Relaxed surfaces of LiO2 (Pbca)

Miller indices refer to the conventional cell with roughly a = 4.7 Å, b = 4.8 Å, c = 5.0 Å. A slab's termination, or an adsorbate's site, needn't be the most stable one. Unless it was free, the lattice is the bulk crystal's, which may come from another functional.

A (010) slab (12 Li and 24 O atoms, net moment 0.2 μB), relaxed in r2SCAN with the first 12 atoms held:
36
Lattice="4.9282 0 0 0 4.7964 0 0 0 27.1066" pbc="T T F"
O 2.221 1.975 11.887
O 0.243 4.373 11.887
Li 2.464 0 12.339
Li 0 2.398 12.339
O 4.686 0.423 12.792
O 2.707 2.821 12.792
O 2.221 0.423 14.315
O 0.243 2.821 14.315
Li 0 0 14.767
Li 2.464 2.398 14.767
O 4.686 1.975 15.22
O 2.707 4.373 15.22
O 2.2 1.957 7.165
O 0.637 4.355 7.2
Li 2.621 0.015 7.534
Li 0.22 2.413 7.541
O 3.1 2.849 7.538
O 4.673 0.451 7.595
O 2.305 0.48 9.465
O 0.471 2.898 9.542
Li 0.088 0.057 9.931
Li 2.549 2.441 9.958
O 4.645 2.022 10.23
O 2.777 4.404 10.353
O 2.151 2.005 16.753
O 0.284 4.42 16.877
Li 2.379 0.042 17.149
Li 4.84 2.455 17.175
O 4.458 0.5 17.565
O 2.623 2.878 17.642
O 0.256 2.849 19.512
Li 4.708 0.015 19.565
O 1.828 0.451 19.569
Li 2.308 2.413 19.573
O 4.292 1.957 19.906
O 2.728 4.355 19.942
